Relaxed point defects in GeY2Ca3S4 (Cm)

Each is one defect in a periodic cell, named by the atoms that it adds and removes. Nearby atoms may have rearranged, and its site needn't be the most stable one. Unless it was free, the lattice is the bulk crystal's, which may come from another functional.

S in place of one Y atom (Ca15Ge5S21Y9, charge +1), relaxed in r2SCAN:
50
Lattice="0.0149 8.5437 -6.4133 6.3953 5.6958 6.4015 6.425 -5.6958 -6.425" pbc="T T T"
Ca 5.176 2.866 -10.221
S 7.719 2.84 -8.956
Y 7.651 5.869 -8.932
S 3.875 2.919 -7.669
Ca 3.828 5.809 -7.723
S 10.184 5.762 -7.674
S 6.25 7.353 -7.079
Ge 6.444 -0.062 -6.477
Y 6.42 -2.904 -6.403
Y 6.384 2.668 -6.447
Ge 6.582 5.407 -6.256
Ca 9.074 0.014 -5.21
Ca 2.676 8.56 -5.156
Ca 2.628 2.846 -5.103
S 8.909 2.942 -5.096
S 2.578 5.698 -5.083
Ca 9.153 5.796 -5.015
S 9.039 8.571 -4.938
S 5.212 -2.832 -3.857
S 5.21 2.859 -3.882
S 11.657 5.689 -3.866
Ca 11.519 2.844 -3.84
Ca 5.102 5.773 -3.753
Ca 5.16 0.01 -3.726
S 5.136 8.569 -3.732
S 7.881 0.15 -2.797
Y 7.721 2.833 -2.591
Y 7.633 8.573 -2.628
S 1.265 2.873 -2.519
Y 1.294 5.719 -2.526
S 7.707 5.719 -2.521
S 7.663 11.378 -2.516
S 3.58 0.072 -1.452
Ca 3.796 2.813 -1.284
S 10.243 2.888 -1.305
S 3.847 5.689 -1.319
Ca 3.8 8.597 -1.269
Ca 10.157 0.049 -1.211
Ca 10.216 5.725 -1.24
Ge 6.416 2.91 -0.038
Y 6.421 5.703 0.004
Ge 6.435 8.519 -0.013
Y 6.427 11.383 0.02
Ge 6.399 14.207 -0.04
Ca 9.007 2.82 1.306
S 8.899 5.686 1.316
S 2.462 2.847 1.384
S 5.164 5.689 2.488
Ca 5.055 2.819 2.586
Y 7.583 5.707 3.844

S in place of one Y atom (Ca15Ge5S21Y9, charge -1), relaxed in r2SCAN:
50
Lattice="0.0149 8.5437 -6.4133 6.3953 5.6958 6.4015 6.425 -5.6958 -6.425" pbc="T T T"
Ca 5.063 2.857 -10.258
S 7.76 2.837 -8.986
Y 7.72 5.684 -8.957
S 10.299 5.684 -7.797
S 4.145 2.871 -7.669
Ca 3.84 5.664 -7.729
Ge 6.441 -0.019 -6.512
Ge 6.474 5.702 -6.504
Y 6.431 -2.818 -6.417
Y 6.492 2.858 -6.421
Y 6.463 8.534 -6.345
Ca 2.614 2.831 -5.317
Ca 9.034 0.007 -5.169
S 8.971 8.524 -5.2
Ca 2.603 8.564 -5.173
S 8.959 2.806 -5.067
S 2.499 5.677 -5.124
Ca 9.026 5.704 -5.134
S 5.057 8.562 -4.019
S 5.21 -2.842 -3.892
Ca 5.117 0.002 -3.881
S 5.166 2.841 -3.907
Ca 5.226 5.75 -3.863
S 11.616 5.718 -3.902
Ca 11.425 2.854 -3.64
S 7.754 5.348 -2.678
S 7.7 -0.072 -2.587
Y 7.661 2.758 -2.55
Y 1.279 5.702 -2.556
S 1.304 2.895 -2.498
S 7.681 11.59 -2.499
S 3.848 0.014 -1.375
S 3.876 5.722 -1.371
Ca 3.916 8.551 -1.426
Ca 10.205 -0.002 -1.274
Ca 3.856 2.849 -1.322
Ca 10.149 5.798 -1.317
S 7.338 8.03 -1.343
S 10.208 2.862 -1.221
Ge 6.433 2.861 -0.056
Y 6.446 5.705 -0.066
Y 6.425 11.525 -0.037
Ge 6.176 8.708 0.366
S 2.496 2.865 1.335
S 8.9 5.707 1.331
Ca 8.957 2.764 1.358
S 5.177 5.718 2.497
Ca 5.16 2.819 2.554
Y 7.678 5.746 3.852
Ge 6.394 5.74 6.359

S in place of one Y atom (Ca15Ge5S21Y9, charge -3), loosely relaxed in r2SCAN:
50
Lattice="0.0149 8.5437 -6.4133 6.3953 5.6958 6.4015 6.425 -5.6958 -6.425" pbc="T T T"
Ca 5.075 2.872 -10.289
S 7.76 2.848 -9.011
Y 7.709 5.691 -8.95
S 10.271 5.684 -7.812
S 4.128 2.912 -7.697
Ca 3.851 5.678 -7.734
Ge 6.449 0.005 -6.516
Ge 6.472 5.725 -6.518
Y 6.417 -2.803 -6.437
Y 6.471 2.873 -6.434
Y 6.458 8.563 -6.346
Ca 2.568 2.854 -5.33
Ca 9.04 0.002 -5.199
Ca 9.025 5.696 -5.171
S 8.986 8.532 -5.228
Ca 2.593 8.571 -5.189
S 8.95 2.803 -5.109
S 2.53 5.697 -5.128
S 5.047 8.551 -3.992
S 5.196 -2.821 -3.899
Ca 5.116 0.01 -3.906
S 5.151 2.84 -3.91
S 11.598 5.747 -3.891
Ca 5.23 5.752 -3.886
Ca 11.442 2.833 -3.715
S 7.779 5.325 -2.73
S 7.706 -0.053 -2.607
Y 7.655 2.754 -2.534
S 1.309 2.883 -2.539
Y 1.255 5.696 -2.546
S 7.692 11.567 -2.524
S 3.828 0.026 -1.395
S 3.851 5.72 -1.401
S 7.368 7.97 -1.378
Ca 3.918 8.547 -1.39
Ca 10.241 -0.004 -1.301
Ca 3.865 2.852 -1.311
S 10.208 2.865 -1.26
Ca 10.159 5.827 -1.342
Ge 6.417 2.862 -0.06
Y 6.472 5.812 -0.126
Y 6.436 11.49 -0.057
Ge 0.008 0.061 -0.048
Ge 6.17 8.705 0.332
Ca 8.939 2.79 1.323
S 2.501 2.875 1.329
S 8.915 5.715 1.316
Ca 5.162 2.816 2.529
S 5.162 5.681 2.531
Y 7.646 5.739 3.862

S in place of one Y atom (Ca15Ge5S21Y9, charge -2, atomic moments summing to 0.6 μB), loosely relaxed in r2SCAN:
50
Lattice="0.0149 8.5437 -6.4133 6.3953 5.6958 6.4015 6.425 -5.6958 -6.425" pbc="T T T"
Ca 5.07 2.867 -10.285
S 7.757 2.85 -9.012
Y 7.704 5.697 -8.961
S 10.282 5.69 -7.814
S 4.117 2.892 -7.697
Ca 3.852 5.673 -7.734
Ge 6.444 -0.002 -6.526
Ge 6.477 5.717 -6.523
Y 6.425 -2.803 -6.425
Y 6.471 2.869 -6.438
Y 6.466 8.543 -6.351
Ca 2.599 2.839 -5.323
Ca 9.024 -0.001 -5.195
Ca 9.022 5.703 -5.163
S 8.982 8.532 -5.222
Ca 2.59 8.567 -5.194
S 8.955 2.804 -5.098
S 2.508 5.681 -5.133
S 5.041 8.558 -4.022
S 5.194 -2.83 -3.901
Ca 5.12 0.004 -3.905
S 5.162 2.839 -3.91
S 11.613 5.733 -3.911
Ca 5.234 5.753 -3.888
Ca 11.428 2.853 -3.67
S 7.772 5.35 -2.711
S 7.706 -0.045 -2.605
Y 7.658 2.768 -2.544
S 1.309 2.886 -2.526
Y 1.264 5.705 -2.547
S 7.69 11.575 -2.522
S 3.842 0.025 -1.395
S 3.873 5.732 -1.389
S 7.327 7.996 -1.361
Ca 3.909 8.56 -1.422
Ca 10.227 0 -1.295
Ca 3.863 2.854 -1.32
Ca 10.163 5.811 -1.337
S 10.207 2.862 -1.245
Ge 6.422 2.86 -0.067
Y 6.474 5.723 -0.112
Y 6.432 11.531 -0.065
Ge 6.171 8.721 0.347
Ca 8.944 2.78 1.329
S 2.503 2.868 1.325
S 8.905 5.714 1.316
Ca 5.161 2.818 2.532
S 5.173 5.713 2.49
Y 7.666 5.741 3.857
Ge 6.396 5.755 6.344

Ge in place of one S atom (Ca15Ge6S19Y10, charge -2), relaxed in r2SCAN:
50
Lattice="0.0149 8.5437 -6.4133 6.3953 5.6958 6.4015 6.425 -5.6958 -6.425" pbc="T T T"
Ca 5.144 2.85 -10.26
Ge 7.72 2.848 -8.974
Y 7.704 5.643 -8.946
S 3.784 2.84 -7.735
Ca 3.866 5.689 -7.686
S 10.29 5.73 -7.736
Ge 6.43 -0.023 -6.46
Ge 6.432 5.72 -6.458
Y 6.431 -2.839 -6.414
Y 6.444 2.849 -6.441
Y 6.432 8.532 -6.419
Ca 8.994 0.01 -5.147
Ca 2.594 2.844 -5.123
S 2.523 5.663 -5.098
Ca 8.995 5.687 -5.148
Ca 2.601 8.542 -5.109
S 8.926 8.547 -5.075
S 8.935 2.851 -5.01
S 5.153 -2.824 -3.899
Ca 5.135 -0.002 -3.873
S 5.181 2.851 -3.859
Ca 11.541 2.85 -3.868
Ca 5.113 5.707 -3.876
S 11.566 5.664 -3.913
S 5.239 8.558 -3.897
S 7.715 0.033 -2.557
S 7.709 11.388 -2.556
S 1.302 2.816 -2.546
Y 7.672 2.848 -2.51
Y 1.282 5.747 -2.519
S 7.705 5.7 -2.549
Y 7.675 8.542 -2.508
S 3.831 -0.002 -1.346
Ca 10.249 -0.002 -1.282
S 10.231 2.85 -1.337
Ca 3.838 2.855 -1.267
S 3.869 5.668 -1.316
Ca 10.263 5.697 -1.289
Ca 3.831 8.547 -1.277
Ge 6.434 2.847 -0.052
Ge 6.426 8.54 -0.06
Y 6.398 5.692 -0.003
Y 6.4 11.401 0.002
Ca 8.989 2.849 1.28
S 2.519 2.886 1.318
S 8.902 5.7 1.335
S 5.172 5.695 2.525
Ca 5.099 2.847 2.551
Y 7.674 5.695 3.91
Ge 6.408 5.7 6.322

Ge in place of one S atom (Ca15Ge6S19Y10, charge -1, atomic moments summing to 0.6 μB), loosely relaxed in r2SCAN:
50
Lattice="0.0149 8.5437 -6.4133 6.3953 5.6958 6.4015 6.425 -5.6958 -6.425" pbc="T T T"
Ca 5.118 2.861 -10.265
Y 7.729 5.702 -9.01
Ge 7.686 2.93 -8.927
S 3.785 2.837 -7.729
Ca 3.85 5.678 -7.7
S 10.289 5.73 -7.749
Ge 6.459 5.673 -6.498
Y 6.425 -2.852 -6.415
Ge 6.424 -0.047 -6.442
Y 6.422 2.78 -6.415
Ca 9.003 0.017 -5.156
Ca 9.024 5.678 -5.15
Ca 2.589 2.846 -5.126
S 2.517 5.694 -5.058
S 8.917 8.539 -5.072
Ca 2.604 8.57 -5.116
S 8.924 2.851 -5.007
S 5.156 -2.825 -3.903
Ca 5.122 -0.008 -3.865
S 5.18 2.84 -3.864
Ca 11.538 2.849 -3.867
Ca 5.123 5.686 -3.866
S 11.582 5.674 -3.908
S 5.239 8.528 -3.919
S 7.715 0.026 -2.558
S 7.711 5.689 -2.553
S 7.707 11.39 -2.557
Y 7.683 2.843 -2.512
S 1.3 2.853 -2.531
Y 1.267 5.757 -2.494
Y 7.673 8.536 -2.507
S 3.838 -0.011 -1.335
Ca 10.254 0.003 -1.283
Ca 3.844 2.853 -1.276
S 10.237 2.85 -1.338
S 3.867 5.672 -1.327
Ca 10.26 5.694 -1.283
Ca 3.838 8.549 -1.27
Ge 6.434 2.841 -0.052
Ge 6.422 8.544 -0.058
Y 6.428 -0.006 -0.021
Y 6.403 5.695 -0.006
Y 6.398 11.4 -0.002
Ca 8.994 2.85 1.274
S 2.525 2.898 1.306
S 8.894 5.701 1.347
Ca 5.105 2.84 2.55
S 5.173 5.691 2.521
Y 7.667 5.701 3.909
Ge 6.412 5.691 6.338

Ge in place of one Y atom (Ca15Ge6S20Y9, charge +1), relaxed in r2SCAN:
50
Lattice="0.0149 8.5437 -6.4133 6.3953 5.6958 6.4015 6.425 -5.6958 -6.425" pbc="T T T"
Ca 5.178 2.855 -10.259
Y 7.745 5.79 -9.005
S 7.726 2.929 -8.943
S 3.868 2.907 -7.717
S 10.241 5.682 -7.745
Ca 3.813 5.774 -7.701
Ge 6.435 0.063 -6.486
Ge 6.447 5.996 -6.463
Y 6.402 -2.841 -6.428
Y 6.413 2.884 -6.434
Ge 6.529 8.545 -6.113
Ca 9.028 0.001 -5.201
Ca 2.618 8.544 -5.202
Ca 2.597 2.832 -5.128
S 8.907 2.904 -5.114
S 2.508 5.701 -5.052
Ca 9.038 5.731 -5.114
S 8.937 8.539 -5.002
S 5.22 -2.835 -3.881
Ca 11.532 2.833 -3.873
S 5.217 2.877 -3.905
S 11.611 5.69 -3.891
Ca 5.14 0.01 -3.821
Ca 5.12 5.721 -3.846
S 5.226 8.537 -3.842
S 7.799 0.002 -2.706
Y 7.722 2.746 -2.59
S 1.268 2.873 -2.552
S 7.675 11.354 -2.555
S 7.695 5.622 -2.524
Y 1.263 5.699 -2.513
Y 7.682 8.534 -2.491
S 3.678 0.001 -1.427
Ca 10.215 -0.009 -1.28
Ca 3.802 2.773 -1.308
S 10.223 2.848 -1.348
S 3.854 5.631 -1.343
Ca 10.244 5.704 -1.273
Ca 3.841 8.53 -1.268
Ge 6.428 2.538 -0.052
Y 6.411 5.654 -0.004
Ge 6.425 8.481 -0.041
Y 6.396 11.386 0.011
S 2.498 2.845 1.315
Ca 9.026 2.812 1.296
S 8.877 5.646 1.303
S 5.172 5.653 2.478
Ca 5.09 2.809 2.569
Y 7.613 5.687 3.876
Ge 6.379 5.697 6.35

Ge in place of one Y atom (Ca15Ge6S20Y9, charge -1), relaxed in r2SCAN:
50
Lattice="0.0149 8.5437 -6.4133 6.3953 5.6958 6.4015 6.425 -5.6958 -6.425" pbc="T T T"
Ca 5.054 2.838 -10.276
S 7.701 2.835 -8.984
Y 7.691 5.681 -8.92
S 10.261 5.667 -7.768
S 3.924 2.836 -7.653
Ca 3.842 5.656 -7.692
Ge 6.452 -0.012 -6.482
Ge 6.446 5.679 -6.477
Y 6.421 -2.845 -6.42
Y 6.425 2.843 -6.42
Y 6.474 8.512 -6.351
S 9.01 8.522 -5.285
Ca 9.007 -0.013 -5.144
Ca 2.635 2.835 -5.149
S 8.94 2.843 -5.065
S 2.507 5.679 -5.065
Ca 8.992 5.728 -5.118
Ca 2.581 8.535 -5.136
S 5.191 -2.859 -3.885
Ca 5.121 -0.018 -3.86
S 5.203 2.83 -3.866
Ca 11.524 2.844 -3.872
Ca 5.158 5.708 -3.856
S 11.614 5.686 -3.918
S 5.098 8.526 -3.897
S 7.703 -0.027 -2.579
S 1.299 2.854 -2.564
Y 7.682 2.823 -2.499
S 7.702 5.577 -2.535
Y 1.266 5.689 -2.502
S 7.698 11.488 -2.535
Ge 7.475 8.529 -2.162
S 3.835 -0.014 -1.344
Ca 10.263 -0.005 -1.323
Ca 3.845 2.822 -1.268
S 10.246 2.851 -1.345
S 3.833 5.683 -1.343
Ca 10.233 5.719 -1.292
Ca 3.834 8.531 -1.323
Ge 0.018 0.017 -0.039
Ge 6.421 2.809 -0.045
Y 6.432 5.623 -0.037
Ge 6.411 8.528 -0.027
Y 6.426 11.432 -0.045
Ca 8.976 2.777 1.301
S 8.907 5.681 1.334
S 2.492 2.848 1.358
S 5.196 5.69 2.49
Ca 5.135 2.806 2.558
Y 7.673 5.694 3.918

Ca in place of one S atom (Ca16Ge5S19Y10, charge +2), loosely relaxed in r2SCAN:
50
Lattice="0.0149 8.5437 -6.4133 6.3953 5.6958 6.4015 6.425 -5.6958 -6.425" pbc="T T T"
Ca 5.119 2.849 -10.251
S 7.811 2.893 -8.968
Y 7.702 5.715 -8.972
S 10.279 5.671 -7.787
Ca 3.823 5.758 -7.73
Ca 3.771 2.119 -6.671
Ge 6.25 0.154 -6.549
Ge 6.424 5.681 -6.521
Y 6.827 2.941 -6.371
Y 6.341 -2.855 -6.319
Ca 8.982 0.007 -5.165
Ca 9.041 5.764 -5.192
Ca 2.579 8.579 -5.152
S 8.909 8.559 -5.179
S 9.093 2.875 -5.064
S 2.504 5.75 -5.038
Ca 2.285 3.061 -4.555
S 5.115 2.872 -4.012
S 11.657 5.647 -3.999
S 5.168 8.56 -3.952
S 5.161 -2.818 -3.86
Ca 5.09 0.026 -3.862
Ca 11.604 2.779 -3.916
Ca 5.118 5.703 -3.906
Y 7.617 8.573 -2.733
S 7.681 0.004 -2.607
Y 7.633 2.81 -2.565
S 7.72 5.693 -2.608
S 7.707 11.428 -2.612
Y 1.251 5.816 -2.489
S 1.176 2.906 -2.286
Ca 10.28 5.252 -1.667
S 3.797 0.031 -1.353
S 10.215 2.674 -1.394
Ca 10.246 -0.072 -1.327
S 3.814 5.714 -1.336
Ca 3.984 8.552 -1.33
Ca 3.824 2.873 -1.225
Y 6.39 0.016 -0.051
Ge 6.438 2.859 -0.116
Y 6.456 5.699 -0.055
Ge 6.669 8.553 -0.136
Y 6.444 11.423 -0.062
Ca 8.99 2.859 1.246
S 2.456 2.897 1.328
S 8.908 5.833 1.317
Ca 5.107 2.874 2.504
S 5.189 5.689 2.473
Y 7.628 5.691 3.919
Ge 6.388 5.713 6.359

Ca in place of one S atom (Ca16Ge5S19Y10, charge +4), loosely relaxed in r2SCAN:
50
Lattice="0.0149 8.5437 -6.4133 6.3953 5.6958 6.4015 6.425 -5.6958 -6.425" pbc="T T T"
Ca 5.312 2.855 -10.087
S 7.743 2.874 -8.859
Y 7.727 5.737 -8.896
S 3.833 2.875 -7.728
S 10.219 5.807 -7.68
Ca 3.822 5.66 -7.62
Y 6.373 -2.82 -6.365
Ge 6.425 0.014 -6.447
Y 5.849 8.521 -6.436
Y 6.427 2.837 -6.348
Ge 6.565 5.848 -6.348
Ca 8.866 8.591 -6.223
Ca 9 -0.069 -5.219
Ca 2.623 2.911 -5.078
S 8.952 2.719 -5.019
Ca 9.077 5.383 -5.04
S 2.485 5.734 -5.022
Ca 2.432 8.553 -5.031
Ca 5.133 0.035 -3.85
Ca 11.586 2.867 -3.872
S 11.607 5.701 -3.852
S 5.2 -2.848 -3.793
S 5.225 2.858 -3.816
Ca 5.117 5.71 -3.816
S 5.091 8.542 -3.819
S 7.762 5.687 -2.566
Y 7.709 2.778 -2.505
S 1.281 2.851 -2.502
Y 1.286 5.676 -2.471
Y 7.624 8.57 -2.47
S 7.704 11.411 -2.511
S 7.759 -0.012 -2.446
Ca 10.559 -0.003 -1.956
S 3.617 0 -1.342
S 10.206 2.732 -1.27
S 3.873 5.659 -1.306
Ca 10.255 5.71 -1.27
Ca 3.827 2.873 -1.233
Ca 3.829 8.529 -1.242
Y 6.494 5.662 -0.125
Ge 6.448 8.551 -0.078
Ge 12.601 0.018 -0.049
Ge 6.579 2.656 0.047
Y 6.373 11.42 0.041
S 2.487 2.831 1.39
Ca 9.063 3.166 1.418
S 8.909 5.817 1.375
S 5.312 5.681 2.246
Ca 5.123 2.781 2.569
Y 7.612 5.732 3.872

Ca in place of one S atom (Ca16Ge5S19Y10, charge +3, atomic moments summing to 0.3 μB), loosely relaxed in r2SCAN:
50
Lattice="0.0149 8.5437 -6.4133 6.3953 5.6958 6.4015 6.425 -5.6958 -6.425" pbc="T T T"
Ca 5.239 2.853 -10.103
S 7.726 2.869 -8.875
Y 7.714 5.733 -8.883
S 3.853 2.871 -7.689
S 10.218 5.806 -7.68
Ca 3.831 5.66 -7.621
Y 6.375 -2.831 -6.368
Ge 6.427 0.008 -6.443
Y 6.422 2.84 -6.351
Ge 6.537 5.819 -6.364
Y 5.889 8.523 -6.435
Ca 8.947 8.611 -6.186
Ca 8.997 -0.055 -5.206
Ca 2.6 2.9 -5.084
S 8.947 2.744 -5.022
Ca 9.056 5.431 -5.024
S 2.485 5.727 -5.024
Ca 2.435 8.549 -5.039
Ca 11.594 2.866 -3.89
S 11.607 5.696 -3.853
S 5.199 -2.837 -3.802
Ca 5.135 0.033 -3.848
S 5.214 2.857 -3.822
Ca 5.115 5.705 -3.822
S 5.096 8.539 -3.832
S 7.751 5.669 -2.559
Y 7.7 2.782 -2.494
S 1.285 2.85 -2.493
Y 1.273 5.678 -2.472
Y 7.666 8.572 -2.505
S 7.7 11.422 -2.507
S 7.757 -0.014 -2.437
Ca 10.562 -0.009 -1.952
S 3.643 0.001 -1.335
S 10.205 2.723 -1.269
S 3.859 5.668 -1.312
Ca 10.259 5.707 -1.271
Ca 3.836 2.874 -1.235
Ca 3.838 8.535 -1.243
Ge 12.618 0.011 -0.056
Y 6.489 5.696 -0.121
Ge 6.446 8.552 -0.084
Ge 6.556 2.686 0.031
Y 6.381 11.396 0.029
S 2.484 2.836 1.392
Ca 9.042 3.134 1.434
S 8.912 5.8 1.374
S 5.313 5.672 2.256
Ca 5.123 2.782 2.563
Y 7.63 5.728 3.886

Ca in place of one Ge atom (Ca16Ge4S20Y10, charge +4), loosely relaxed in r2SCAN:
50
Lattice="0.0149 8.5437 -6.4133 6.3953 5.6958 6.4015 6.425 -5.6958 -6.425" pbc="T T T"
Ca 6.806 2.337 -11.734
Ca 4.793 2.993 -9.767
S 7.678 2.872 -9.15
Y 7.672 5.712 -8.969
S 10.26 5.681 -7.805
Ca 3.809 5.76 -7.636
S 3.72 2.858 -7.471
Y 6.385 -2.676 -6.489
Ge 6.428 0.048 -6.504
Ge 6.422 5.697 -6.519
Y 6.406 2.891 -6.331
Ca 9.017 0.001 -5.169
Ca 9.001 5.689 -5.172
S 2.327 5.949 -5.171
S 8.911 2.851 -5.077
S 9.011 8.545 -5.059
Ca 3.197 8.702 -5.129
Ca 2.531 2.871 -5.017
S 11.672 5.949 -4.083
S 5.214 -2.905 -3.979
Ca 5.138 0.013 -3.852
S 5.173 2.861 -3.883
Ca 11.497 2.86 -3.865
Ca 5.182 5.683 -3.849
S 5.386 8.528 -3.824
S 7.758 -0.01 -2.575
S 1.238 2.835 -2.526
Y 7.681 2.833 -2.532
Y 1.265 5.724 -2.515
S 7.743 5.667 -2.548
Y 7.71 8.45 -2.484
S 7.705 11.402 -2.549
S 3.762 0.014 -1.367
S 3.803 5.693 -1.385
Ca 10.272 -0.004 -1.341
S 10.26 2.826 -1.343
Ca 3.826 2.861 -1.31
Ca 3.774 8.495 -1.27
Ca 10.189 5.688 -1.195
Y 6.302 11.021 -0.212
Ge 6.404 2.792 -0.084
Ge 6.384 8.414 -0.056
Y 6.539 -0.023 -0.043
Y 6.374 5.587 -0.023
S 2.419 2.791 1.287
Ca 8.986 2.836 1.25
S 8.869 5.695 1.39
Ca 5.151 2.872 2.534
S 5.197 5.696 2.564
Y 7.679 5.697 3.792

Ca in place of one Ge atom (Ca16Ge4S20Y10, charge +5, atomic moments summing to 0.3 μB), loosely relaxed in r2SCAN:
50
Lattice="0.0149 8.5437 -6.4133 6.3953 5.6958 6.4015 6.425 -5.6958 -6.425" pbc="T T T"
Ca 6.85 2.302 -11.679
Ca 4.8 3.005 -9.738
S 7.682 2.874 -9.148
Y 7.664 5.713 -8.978
S 10.269 5.694 -7.798
Ca 3.81 5.762 -7.636
S 3.718 2.856 -7.456
Y 6.377 -2.607 -6.48
Ge 6.426 0.07 -6.506
Ge 6.422 5.708 -6.523
Y 6.401 2.907 -6.326
Ca 9.016 -0.003 -5.169
Ca 9 5.686 -5.172
S 2.32 5.974 -5.187
S 8.907 2.85 -5.077
S 9.033 8.547 -5.054
Ca 3.251 8.698 -5.11
Ca 2.534 2.876 -5.012
S 11.682 5.985 -4.098
S 5.213 -2.917 -3.994
S 5.168 2.86 -3.883
Ca 11.492 2.859 -3.871
Ca 5.133 0.013 -3.849
Ca 5.191 5.685 -3.845
S 5.417 8.527 -3.805
S 7.728 -0.014 -2.587
S 1.223 2.822 -2.511
Y 7.673 2.823 -2.538
Y 1.274 5.729 -2.517
S 7.742 5.661 -2.54
Y 7.729 8.433 -2.483
S 7.692 11.422 -2.528
S 3.71 0.015 -1.367
Ca 10.193 -0.009 -1.358
S 3.799 5.692 -1.38
S 10.275 2.81 -1.336
Ca 3.826 2.86 -1.309
Ca 3.772 8.494 -1.266
Ca 10.196 5.691 -1.218
Y 6.295 10.977 -0.202
Ge 6.401 2.792 -0.081
Y 6.548 -0.018 -0.031
Y 6.363 5.576 -0.034
Ge 6.389 8.401 -0.047
Ca 8.982 2.834 1.246
S 2.392 2.751 1.267
S 8.884 5.696 1.35
Ca 5.156 2.869 2.536
S 5.195 5.693 2.593
Y 7.714 5.695 3.689

Y in place of one S atom (Ca15Ge5S19Y11, charge +1), loosely relaxed in r2SCAN:
50
Lattice="0.0149 8.5437 -6.4133 6.3953 5.6958 6.4015 6.425 -5.6958 -6.425" pbc="T T T"
Ca 5.224 3.001 -10.411
S 7.758 2.905 -8.974
Y 7.686 5.698 -8.947
S 10.278 5.614 -7.767
Ca 3.855 5.65 -7.69
Ge 6.155 0.132 -6.563
Ge 6.456 5.768 -6.456
Y 6.459 -2.867 -6.43
Y 6.601 3 -6.344
Ca 8.95 0.027 -5.213
Ca 2.595 8.595 -5.175
S 9.014 2.871 -5.084
Ca 9.037 5.735 -5.141
S 8.942 8.524 -5.074
S 2.505 5.789 -5.034
Ca 2.568 3.041 -4.902
S 5.189 -2.765 -3.916
Ca 5.069 0.052 -3.868
Ca 11.595 2.84 -3.897
S 5.223 2.915 -3.872
Ca 5.118 5.751 -3.864
S 5.123 8.61 -3.943
S 11.48 5.847 -3.722
Y 7.48 8.697 -2.717
S 7.685 -0.036 -2.622
Y 7.662 2.68 -2.604
S 7.693 11.472 -2.565
S 1.288 2.939 -2.492
Y 1.208 5.824 -2.533
S 7.915 5.874 -2.506
S 10.307 2.361 -1.429
Y 10.235 7.287 -1.404
Ca 10.246 -0.236 -1.34
S 3.827 0.013 -1.348
Ca 3.882 2.888 -1.269
S 3.806 5.732 -1.336
Ca 3.883 8.546 -1.301
Ca 9.906 4.714 -0.994
Y 6.393 0.026 -0.057
Ge 6.535 2.913 -0.098
Ge 6.573 8.604 -0.106
Y 6.432 5.749 -0.039
Y 6.435 11.446 -0.019
S 2.479 2.915 1.313
S 8.935 5.862 1.279
Ca 8.987 2.717 1.38
Ca 5.093 2.916 2.49
S 5.186 5.71 2.462
Y 7.664 5.736 3.853
Ge 6.428 5.714 6.31

Y in place of one S atom (Ca15Ge5S19Y11, charge +3), relaxed in r2SCAN:
50
Lattice="0.0149 8.5437 -6.4133 6.3953 5.6958 6.4015 6.425 -5.6958 -6.425" pbc="T T T"
Ca 5.12 2.838 -10.21
S 7.833 2.91 -8.981
Y 7.713 5.74 -8.992
S 10.281 5.675 -7.803
Ca 3.812 5.704 -7.704
Ge 6.154 0.186 -6.563
Ge 6.427 5.707 -6.53
Y 3.931 1.872 -6.412
Y 6.885 3.013 -6.42
Y 6.318 -2.877 -6.318
Ca 8.988 0.013 -5.166
Ca 9.049 5.78 -5.233
Ca 2.596 8.606 -5.153
S 8.917 8.566 -5.163
S 9.1 2.88 -5.073
S 2.494 5.801 -5.026
Ca 2.215 3.162 -4.572
S 5.069 2.869 -4.071
S 11.696 5.637 -4.063
S 5.151 -2.83 -3.855
Ca 11.607 2.747 -3.928
Ca 5.113 5.723 -3.914
S 5.208 8.564 -3.938
Ca 5.101 -0.033 -3.76
Y 7.693 8.547 -2.691
S 7.685 0.014 -2.613
Y 7.642 2.81 -2.572
S 7.689 5.674 -2.631
S 7.722 11.42 -2.622
Y 1.25 5.845 -2.502
S 1.154 2.93 -2.278
Ca 10.262 5.238 -1.865
S 10.209 2.681 -1.401
Ca 4.006 8.555 -1.357
Ca 10.251 -0.065 -1.33
S 3.791 0.021 -1.323
S 3.784 5.718 -1.336
Ca 3.795 2.871 -1.217
Ge 6.426 2.868 -0.138
Y 6.437 5.698 -0.067
Ge 6.661 8.54 -0.138
Y 6.448 11.432 -0.103
Y 6.387 0.035 -0.035
Ge 12.808 0.023 -0.045
Ca 8.984 2.862 1.233
S 2.44 2.915 1.319
S 8.876 5.828 1.391
Ca 5.118 2.87 2.5
S 5.187 5.677 2.471
Y 7.622 5.694 3.941

Y in place of one S atom (Ca15Ge5S19Y11, charge +5), loosely relaxed in r2SCAN:
50
Lattice="0.0149 8.5437 -6.4133 6.3953 5.6958 6.4015 6.425 -5.6958 -6.425" pbc="T T T"
Ca 5.242 2.844 -10.12
Y 7.764 5.734 -8.921
S 7.696 2.881 -8.842
S 3.838 2.881 -7.716
S 10.258 5.713 -7.72
Ca 3.824 5.66 -7.623
Y 6.386 -2.817 -6.361
Ge 6.436 0.016 -6.431
Y 6.423 2.837 -6.367
Ge 6.605 5.968 -6.364
Y 5.558 8.465 -6.177
Ca 9.047 -0.052 -5.246
Ca 2.626 2.906 -5.075
Ca 9.135 5.534 -5.086
S 8.951 2.805 -5.032
S 2.511 5.738 -5.018
Ca 2.351 8.545 -4.971
Ca 11.576 2.849 -3.859
S 5.248 -2.841 -3.77
Ca 5.178 0.033 -3.8
S 5.239 2.858 -3.814
Ca 5.117 5.684 -3.796
S 11.631 5.68 -3.835
S 5.014 8.523 -3.652
S 7.906 0.004 -2.658
Y 7.721 2.852 -2.611
S 7.772 5.665 -2.563
S 1.273 2.848 -2.496
Y 1.283 5.669 -2.462
Y 7.632 8.574 -2.469
S 7.703 11.401 -2.504
Ca 10.627 -0.155 -1.911
S 3.569 -0.004 -1.361
S 3.9 5.628 -1.308
Ca 10.271 5.715 -1.255
S 10.174 2.622 -1.243
Ca 3.818 2.852 -1.234
Ca 3.793 8.508 -1.172
Y 8.516 0.433 -0.111
Y 6.505 5.688 -0.12
Ge 6.458 8.527 -0.064
Ge 12.636 0.01 -0.039
Ge 6.655 2.501 0.037
Y 6.385 11.391 0.054
S 2.519 2.807 1.373
S 8.926 5.815 1.358
Ca 9.135 3.194 1.51
S 5.325 5.635 2.238
Ca 5.14 2.761 2.574
Y 7.612 5.743 3.842
